Relaxed crystal structures

Ti3WGe4Sb4 (P4mm), relaxed in r2SCAN:
{"group": "P4mm", "cell": {"a": 5.223, "c": 8.153}, "sites": [["W", "1a", 0, 0, 0.246], ["Ti", "1b", 0.5, 0.5, 0.252], ["Ti", "2c", 0.5, 0, 0.7576], ["Ge", "4d", 0.2499, 0.2499, 0.0045], ["Sb", "1a", 0, 0, 0.6185], ["Sb", "1b", 0.5, 0.5, 0.621], ["Sb", "2c", 0.5, 0, 0.3894]]}

Ti3WSi4As4 (P4mm), relaxed in r2SCAN:
{"group": "P4mm", "cell": {"a": 4.889, "c": 7.774}, "sites": [["W", "1a", 0, 0, 0.252], ["Ti", "1b", 0.5, 0.5, 0.2589], ["Ti", "2c", 0.5, 0, 0.7413], ["Si", "4d", 0.2501, 0.2501, 0.0004], ["As", "1a", 0, 0, 0.6122], ["As", "1b", 0.5, 0.5, 0.6182], ["As", "2c", 0.5, 0, 0.3882]]}

Ti3WGe4Sb2Te2 (P4mm), relaxed in r2SCAN:
{"group": "P4mm", "cell": {"a": 5.283, "c": 8.102}, "sites": [["W", "1a", 0, 0, 0.235], ["Ti", "1b", 0.5, 0.5, 0.2417], ["Ti", "2c", 0.5, 0, 0.7461], ["Ge", "4d", 0.2497, 0.2497, -0.0077], ["Te", "1a", 0, 0, 0.6076], ["Te", "1b", 0.5, 0.5, 0.6123], ["Sb", "2c", 0.5, 0, 0.3698]]}

TiWGe2Sb2 (P4mm), relaxed in r2SCAN:
{"group": "P4mm", "cell": {"a": 3.693, "c": 8.07}, "sites": [["Ti", "1a", 0, 0, 0.756], ["W", "1b", 0.5, 0.5, 0.246], ["Ge", "2c", 0.5, 0, 0.9997], ["Sb", "1a", 0, 0, 0.3895], ["Sb", "1b", 0.5, 0.5, 0.6197]]}

Ti3WGe4Sb4 (P4/nmm), relaxed in r2SCAN:
{"group": "P4/nmm", "origin": 2, "cell": {"a": 3.7, "c": 32.622}, "sites": [["W", "2c", 0.25, 0.25, 0.9388], ["Ti", "2c", 0.25, 0.25, 0.1828], ["Ti", "2c", 0.25, 0.25, 0.6889], ["Ti", "2c", 0.25, 0.25, 0.4361], ["Ge", "4f", 0.75, 0.25, 0.1237], ["Ge", "4f", 0.75, 0.25, 0.3737], ["Sb", "2c", 0.25, 0.25, 0.0283], ["Sb", "2c", 0.25, 0.25, 0.7815], ["Sb", "2c", 0.25, 0.25, 0.2772], ["Sb", "2c", 0.25, 0.25, 0.5293]]}

NaTi3W2N6 (R-3m), relaxed in r2SCAN:
{"group": "R-3m", "cell": {"a": 2.941, "c": 48.157}, "sites": [["Ti", "3a", 0, 0, 0], ["Na", "3b", 0, 0, 0.5], ["Ti", "6c", 0, 0, 0.3837], ["W", "6c", 0, 0, 0.2272], ["N", "6c", 0, 0, 0.3073], ["N", "6c", 0, 0, 0.0783], ["N", "6c", 0, 0, 0.1311]]}

Ti4WGe5Sb5 (P4/nmm), relaxed in r2SCAN:
{"group": "P4/nmm", "origin": 2, "cell": {"a": 3.7, "c": 40.862}, "sites": [["W", "2c", 0.25, 0.25, 0.9512], ["Ti", "2c", 0.25, 0.25, 0.1459], ["Ti", "2c", 0.25, 0.25, 0.7516], ["Ti", "2c", 0.25, 0.25, 0.3481], ["Ti", "2c", 0.25, 0.25, 0.5498], ["Ge", "4f", 0.75, 0.25, 0.0987], ["Ge", "4f", 0.75, 0.25, 0.2983], ["Ge", "2b", 0.75, 0.25, 0.5], ["Sb", "2c", 0.25, 0.25, 0.0226], ["Sb", "2c", 0.25, 0.25, 0.8255], ["Sb", "2c", 0.25, 0.25, 0.2213], ["Sb", "2c", 0.25, 0.25, 0.6242], ["Sb", "2c", 0.25, 0.25, 0.4225]]}

Pb2Ti12W6N21 (P-3), relaxed in r2SCAN:
{"group": "P-3", "cell": {"a": 5.09, "c": 20.917}, "sites": [["N", "1a", 0, 0, 0], ["N", "2d", "1/3", "2/3", 0], ["Ti", "6g", 0.3333, 0, 0.0606], ["N", "6g", 0.6667, 0.0001, 0.1188], ["Ti", "2c", 0, 0, 0.1739], ["Ti", "2d", "1/3", "2/3", 0.174], ["Ti", "2d", "1/3", "2/3", 0.826], ["N", "6g", 0.3333, -0.0015, 0.2402], ["W", "6g", 0.6689, 0.0023, 0.3033], ["N", "6g", 0.3334, -0.007, 0.3618], ["Pb", "2d", "1/3", "2/3", 0.4392]]}

Ti4WGe5Sb5 (P4/n), relaxed in r2SCAN:
{"group": "P4/n", "origin": 2, "cell": {"a": 8.266, "c": 8.162}, "sites": [["W", "2c", 0.25, 0.25, 0.2439], ["Ti", "8g", 0.6516, 0.0504, 0.2464], ["Ge", "2a", 0.25, 0.75, 0], ["Ge", "8g", 0.4503, 0.1501, -0.0012], ["Sb", "2c", 0.25, 0.25, 0.6159], ["Sb", "8g", 0.6495, 0.0482, 0.6166]]}

Ti4WGe5Sb5 (Fmmm), relaxed in r2SCAN:
{"group": "Fmmm", "cell": {"a": 9.341, "b": 9.192, "c": 27.295}, "sites": [["W", "8f", 0.25, 0.25, 0.25], ["Ti", "16j", 0.25, 0.25, 0.0498], ["Ti", "16j", 0.25, 0.25, 0.1505], ["Ge", "8g", 0.1824, 0, 0], ["Ge", "16n", 0.1479, 0, 0.2044], ["Ge", "16n", 0.1854, 0, 0.3992], ["Sb", "8h", 0, 0.3483, 0], ["Sb", "16m", 0, 0.3476, 0.2007], ["Sb", "16m", 0, 0.347, 0.4013]]}

Ti4WSi5As5 (P4/n), relaxed in r2SCAN:
{"group": "P4/n", "origin": 2, "cell": {"a": 7.735, "c": 7.783}, "sites": [["W", "2c", 0.25, 0.25, 0.2536], ["Ti", "8g", 0.6507, 0.051, 0.2588], ["Si", "2a", 0.25, 0.75, 0], ["Si", "8g", 0.4505, 0.15, -0.0008], ["As", "2c", 0.25, 0.25, 0.6112], ["As", "8g", 0.6487, 0.0485, 0.6145]]}
